Relaxed structures: P63/mmc C(0001) on Fm-3m Pd(111)

9 cells of C(0001) on 7 of Pd(111), with [2-1-10] along [2-31]; the film is strained by −1.0% and −1.0% in the plane and +0.3% along its normal. The learned potential PET-MAD placed the film on the substrate, for up to three pairs of terminations. DFT then relaxed up to 6 Å on each side of the interface, with the rest of the substrate held and the rest of the film rigid, and the same atoms of each slab alone.

The interface (C72Pd42), relaxed in r2SCAN+rVV10:
114
Lattice="-1.3779 7.1597 0 -5.5115 -4.7731 0 0 0 38.4" pbc="T T F"
Pd -5.509 -1.591 6.936
Pd -2.753 -1.591 6.936
Pd -4.131 0.795 6.936
Pd -1.375 0.795 6.936
Pd -5.509 3.182 6.936
Pd -2.753 3.182 6.936
Pd -1.375 5.568 6.936
Pd -5.511 -3.185 9.191
Pd -4.133 -0.799 9.191
Pd -1.377 -0.799 9.191
Pd -5.51 1.588 9.191
Pd -2.755 1.588 9.191
Pd -4.133 3.975 9.191
Pd -1.377 3.975 9.191
Pd -4.134 -2.387 11.419
Pd -5.511 0 11.419
Pd -2.756 0 11.419
Pd 0 0 11.419
Pd -4.134 2.387 11.419
Pd -1.378 2.387 11.419
Pd -2.756 4.773 11.419
Pd -5.512 -1.59 13.649
Pd -2.757 -1.59 13.649
Pd -4.135 0.798 13.649
Pd -1.379 0.796 13.648
Pd -5.512 3.182 13.649
Pd -2.755 3.183 13.648
Pd -1.378 5.569 13.652
Pd -5.513 -3.182 15.873
Pd -4.134 -0.788 15.874
Pd -1.379 -0.791 15.876
Pd -5.51 1.595 15.879
Pd -2.753 1.596 15.875
Pd -4.13 3.981 15.87
Pd -1.375 3.98 15.88
Pd -4.127 -2.383 18.115
Pd -5.505 0.004 18.147
Pd -2.75 0.006 18.139
Pd -6.882 2.391 18.14
Pd -4.124 2.393 18.134
Pd -1.371 2.389 18.144
Pd -2.751 4.78 18.133
C -4.419 -3.57 21.106
C -5.338 -2.51 21.097
C -2.583 -1.981 21.108
C -4.878 -1.185 21.094
C -3.501 -0.921 21.099
C -0.746 -0.39 21.079
C -5.798 -0.124 21.07
C -3.042 0.406 21.076
C -1.664 0.671 21.078
C -5.338 1.202 21.079
C -3.961 1.467 21.079
C -1.204 1.997 21.073
C -6.257 2.263 21.082
C -3.502 2.793 21.088
C -2.124 3.058 21.079
C -4.42 3.854 21.112
C -1.665 4.383 21.081
C -2.583 5.444 21.085
C -4.394 -3.552 24.44
C -3.935 -2.227 24.441
C -2.557 -1.961 24.44
C -4.853 -1.166 24.439
C -2.097 -0.636 24.439
C -0.719 -0.37 24.438
C -4.394 0.16 24.439
C -3.016 0.425 24.438
C -0.26 0.955 24.439
C -5.312 1.221 24.438
C -2.557 1.751 24.438
C -1.179 2.016 24.438
C -4.853 2.546 24.439
C -3.475 2.812 24.439
C -0.719 3.342 24.439
C -3.016 4.137 24.439
C -1.638 4.403 24.438
C -1.179 5.728 24.438
C -4.402 -3.584 27.781
C -5.321 -2.524 27.782
C -2.565 -1.993 27.781
C -4.862 -1.198 27.781
C -3.484 -0.933 27.782
C -0.728 -0.402 27.781
C -5.78 -0.137 27.782
C -3.024 0.393 27.781
C -1.646 0.658 27.782
C -5.321 1.189 27.781
C -3.943 1.454 27.782
C -1.187 1.984 27.781
C -6.239 2.249 27.782
C -3.484 2.78 27.781
C -2.106 3.045 27.782
C -4.402 3.84 27.782
C -1.646 4.371 27.781
C -2.565 5.431 27.782
C -4.41 -3.599 31.306
C -3.951 -2.273 31.305
C -2.573 -2.008 31.306
C -4.87 -1.212 31.306
C -2.114 -0.682 31.305
C -0.736 -0.417 31.306
C -4.41 0.114 31.305
C -3.033 0.379 31.306
C -0.277 0.909 31.305
C -5.329 1.174 31.306
C -2.573 1.705 31.305
C -1.195 1.97 31.306
C -4.87 2.5 31.305
C -3.492 2.765 31.306
C -0.736 3.296 31.305
C -3.033 4.091 31.305
C -1.655 4.356 31.306
C -1.195 5.682 31.305

The strained slab of P63/mmc C(0001) alone (C72), relaxed in r2SCAN+rVV10:
72
Lattice="-1.3779 7.1597 0 -5.5115 -4.7731 0 0 0 24" pbc="T T F"
C -4.442 -3.578 6.795
C -5.361 -2.517 6.795
C -2.604 -1.987 6.795
C -4.901 -1.191 6.795
C -3.523 -0.927 6.795
C -0.767 -0.396 6.795
C -5.819 -0.13 6.795
C -3.064 0.4 6.795
C -1.686 0.665 6.795
C -5.36 1.196 6.795
C -3.983 1.461 6.795
C -1.227 1.991 6.795
C -6.279 2.256 6.795
C -3.523 2.787 6.795
C -2.146 3.051 6.795
C -4.442 3.847 6.795
C -1.686 4.377 6.795
C -2.604 5.438 6.795
C -4.396 -3.551 10.27
C -3.937 -2.225 10.27
C -2.559 -1.96 10.27
C -4.856 -1.164 10.27
C -2.1 -0.634 10.27
C -0.722 -0.369 10.27
C -4.396 0.161 10.27
C -3.018 0.426 10.27
C -0.262 0.957 10.27
C -5.315 1.222 10.27
C -2.559 1.752 10.27
C -1.181 2.018 10.27
C -4.855 2.548 10.27
C -3.478 2.813 10.27
C -0.722 3.344 10.27
C -3.018 4.139 10.27
C -1.64 4.404 10.27
C -1.181 5.73 10.27
C -4.376 -3.544 13.736
C -5.294 -2.484 13.736
C -2.539 -1.953 13.736
C -4.835 -1.158 13.736
C -3.457 -0.893 13.736
C -0.701 -0.362 13.736
C -5.753 -0.097 13.736
C -2.998 0.433 13.736
C -1.62 0.698 13.736
C -5.294 1.229 13.736
C -3.916 1.494 13.736
C -1.161 2.025 13.736
C -6.213 2.289 13.736
C -3.457 2.82 13.736
C -2.079 3.085 13.736
C -4.376 3.88 13.736
C -1.62 4.411 13.736
C -2.538 5.471 13.736
C -4.384 -3.559 17.26
C -3.925 -2.233 17.26
C -2.547 -1.968 17.26
C -4.843 -1.172 17.26
C -2.087 -0.641 17.26
C -0.71 -0.377 17.26
C -4.384 0.154 17.26
C -3.006 0.419 17.26
C -0.25 0.95 17.26
C -5.303 1.214 17.26
C -2.547 1.745 17.26
C -1.169 2.01 17.26
C -4.843 2.541 17.26
C -3.465 2.805 17.26
C -0.71 3.336 17.26
C -3.006 4.132 17.26
C -1.628 4.396 17.26
C -1.169 5.723 17.26
